Relaxed structures: P6/mmm ScB2(10-11) on Fm-3m CoSi2(110)

4 cells of ScB2(10-11) on 3 of CoSi2(110), with [1-210] along [1-1-2]; the film is strained by +3.4% and +3.1% in the plane and −0.7% along its normal. The learned potential PET-MAD placed the film on the substrate, for up to three pairs of terminations. DFT then relaxed up to 6 Å on each side of the interface, with the rest of the substrate held and the rest of the film rigid, and the same atoms of each slab alone.

The interface (48 B, 21 Co, 24 Sc and 42 Si atoms), relaxed in r2SCAN+rVV10:
135
Lattice="3.7533 5.3079 0 -7.5065 5.3079 0 0 0 38.4" pbc="T T F"
Co -0.004 0.003 7.136
Co -3.758 5.311 7.136
Co -0.005 5.311 7.136
Si -5.633 4.032 7.199
Si -1.88 4.032 7.199
Si 1.873 4.032 7.199
Si -5.633 6.587 7.205
Si -1.879 6.587 7.205
Si 1.874 6.587 7.205
Si 0 1.322 8.979
Co -1.877 2.657 9.005
Co 1.876 2.657 9.005
Si -3.753 3.993 8.979
Si 0 3.993 8.979
Si -3.753 6.63 8.979
Si 0 6.63 8.979
Co -1.877 7.964 9.005
Si -3.753 9.3 8.979
Co -0.002 0.001 10.846
Co -3.755 5.309 10.846
Co -0.002 5.309 10.846
Si -1.877 1.327 10.879
Si -5.63 3.986 10.881
Si -1.877 3.987 10.881
Si 1.876 3.987 10.881
Si -5.63 6.635 10.879
Si -1.877 6.635 10.879
Si 0 1.327 12.73
Co -1.877 2.654 12.73
Co 1.877 2.654 12.73
Si -3.753 3.981 12.73
Si 0 3.981 12.73
Si -3.753 6.635 12.73
Si 0 6.635 12.73
Co -1.877 7.962 12.73
Si -3.753 9.289 12.73
Si -1.883 1.339 14.608
Si 1.867 3.941 14.645
Si -5.637 4.011 14.556
Si -1.873 3.985 14.603
Co -3.757 5.325 14.583
Co 0.013 5.293 14.635
Co 3.722 5.299 14.624
Si -1.874 6.628 14.582
Si -5.647 6.644 14.652
Si -3.72 4.045 16.444
Co -1.87 8.001 16.387
Si -0.013 1.292 16.507
Co -1.89 2.667 16.503
Si 0.004 4.023 16.541
Si -3.745 6.632 16.481
Si -0.017 6.627 16.482
Si -3.815 9.3 16.51
Co 1.843 2.615 16.611
Si -5.615 4.115 18.024
Si -1.873 1.359 18.256
Si -1.882 4.067 18.255
Si -1.808 6.811 18.3
Si 1.811 3.954 18.404
Co -3.683 5.357 18.423
Co 0.004 0.055 18.501
Co -0.041 5.397 18.514
Si -5.527 6.684 18.685
B -0.589 6.893 20.14
B -2.574 4.355 20.184
B -5.318 8.366 20.265
Sc -0.408 2.904 20.434
B -7.133 5.761 20.378
Sc -5.086 4.249 20.549
Sc 1.529 5.526 20.607
Sc -3.278 6.885 20.555
B -3.016 2.708 20.849
B -1.059 5.339 20.832
B -3.912 9.397 20.908
B -5.816 6.757 20.987
B -2.045 2.078 22.263
B -0.16 4.697 22.277
B -4.833 6.062 22.322
B -2.939 8.699 22.283
Sc -2.736 4.544 22.598
Sc -0.867 7.192 22.622
Sc 0.057 0.586 22.682
Sc 1.942 3.247 22.654
B -0.647 3.065 22.992
B -5.311 4.388 23.014
B 1.229 5.716 23.022
B -3.436 7.042 23.022
B 0.281 2.416 24.42
B -4.395 3.737 24.418
B 2.163 5.064 24.428
B -2.512 6.389 24.416
Sc -2.296 2.249 24.764
Sc -0.423 4.904 24.757
Sc -5.108 6.228 24.769
Sc -3.229 8.887 24.764
B -0.179 0.753 25.132
B 1.697 3.407 25.132
B -2.994 4.734 25.132
B -1.118 7.388 25.132
B -2.062 4.075 26.552
B -6.754 5.402 26.552
B -0.185 6.729 26.552
B -4.877 8.056 26.552
Sc 0.036 2.594 26.911
Sc -4.656 3.921 26.911
Sc 1.913 5.248 26.911
Sc -2.779 6.575 26.911
B -2.536 2.421 27.261
B -0.659 5.074 27.261
B -5.351 6.401 27.261
B -3.474 9.055 27.261
B -1.623 1.775 28.705
B 0.253 4.429 28.705
B -4.438 5.756 28.705
B -2.562 8.41 28.705
Sc -2.335 4.269 28.989
Sc -7.026 5.596 28.989
Sc -0.458 6.923 28.989
Sc -5.15 8.25 28.989
B -0.241 2.789 29.414
B -4.933 4.116 29.414
B 1.636 5.443 29.414
B -3.056 6.77 29.414
B 0.744 2.096 30.873
B -3.948 3.423 30.873
B 2.621 4.75 30.873
B -2.071 6.077 30.873
Sc -1.871 1.952 31.204
Sc 0.006 4.606 31.204
Sc -4.686 5.933 31.204
Sc -2.809 8.587 31.204
B 0.266 0.442 31.316
B 2.143 3.096 31.316
B -2.549 4.423 31.316
B -0.672 7.077 31.316

The strained slab of P6/mmm ScB2(10-11) alone (48 B and 24 Sc atoms), relaxed in r2SCAN+rVV10:
72
Lattice="3.7533 5.3079 0 -7.5065 5.3079 0 0 0 24" pbc="T T F"
B 0.281 0.402 6.533
B 2.158 3.056 6.533
B -2.534 4.383 6.533
B -0.657 7.037 6.533
Sc -0.407 2.879 6.636
Sc -5.098 4.206 6.636
Sc 1.47 5.533 6.636
Sc -3.222 6.86 6.636
B -3.016 2.734 6.992
B -1.139 5.388 6.992
B -5.831 6.715 6.992
B -3.954 9.369 6.992
B -2.031 2.038 8.43
B -0.155 4.692 8.43
B -4.846 6.019 8.43
B -2.97 8.673 8.43
Sc 0.044 0.57 8.84
Sc 1.921 3.224 8.84
Sc -2.771 4.551 8.84
Sc -0.894 7.205 8.84
B -0.65 3.051 9.145
B -5.342 4.378 9.145
B 1.226 5.706 9.145
B -3.465 7.032 9.145
B 0.27 2.401 10.575
B -4.422 3.728 10.575
B 2.146 5.055 10.575
B -2.545 6.382 10.575
Sc -2.317 2.24 10.911
Sc -0.44 4.894 10.911
Sc -5.132 6.221 10.911
Sc -3.255 8.875 10.911
B -0.208 0.748 11.291
B 1.669 3.402 11.291
B -3.023 4.729 11.291
B -1.146 7.383 11.291
B -2.091 4.07 12.712
B -6.782 5.397 12.712
B -0.214 6.724 12.712
B -4.905 8.051 12.712
Sc 0.007 2.589 13.07
Sc -4.684 3.916 13.07
Sc 1.884 5.243 13.07
Sc -2.808 6.57 13.07
B -2.564 2.415 13.421
B -0.687 5.069 13.421
B -5.379 6.396 13.421
B -3.502 9.05 13.421
B -1.652 1.769 14.864
B 0.225 4.423 14.864
B -4.467 5.75 14.864
B -2.59 8.404 14.864
Sc -2.363 4.264 15.148
Sc -7.055 5.591 15.148
Sc -0.487 6.918 15.148
Sc -5.178 8.245 15.148
B -0.27 2.784 15.573
B -4.961 4.111 15.573
B 1.607 5.438 15.573
B -3.085 6.765 15.573
B 0.715 2.09 17.032
B -3.976 3.417 17.032
B 2.592 4.744 17.032
B -2.1 6.071 17.032
Sc -1.899 1.947 17.363
Sc -0.023 4.601 17.363
Sc -4.714 5.928 17.363
Sc -2.837 8.582 17.363
B 0.237 0.437 17.475
B 2.114 3.091 17.475
B -2.577 4.418 17.475
B -0.701 7.072 17.475
